Relaxed structures from a DFT study of gaseous W(PF3); name: (trifluorophosphine)tungsten

They can include metastable forms and fragments. An ion may have rearranged or come apart. Learned potentials proposed many of the starting structures.

The neutral form of W(PF3) (3 F, 1 P and 1 W atoms, quintet), relaxed in ωB97X-D3(BJ):
5
pbc="F F F"
W 2.224 -0.407 0.137
F -0.697 1.265 0.639
P 0.035 0.005 0.01
F -0.96 -1.045 0.634
F -0.602 0.182 -1.42

The cation of W(PF3) (3 F, 1 P and 1 W atoms, charge +1, sextet), relaxed in ωB97X-D3(BJ):
5
pbc="F F F"
W 2.286 -0.394 0.156
F -0.586 1.286 0.682
P -0.083 0.014 -0.005
F -0.985 -1.068 0.592
F -0.632 0.162 -1.426

The anion of W(PF3) (3 F, 1 P and 1 W atoms, charge -1, doublet), relaxed in ωB97X-D3(BJ):
5
pbc="F F F"
W 2.222 -0.309 0.208
F -0.694 1.245 0.655
P 0.121 -0.014 0.011
F -0.999 -1.076 0.545
F -0.649 0.154 -1.419
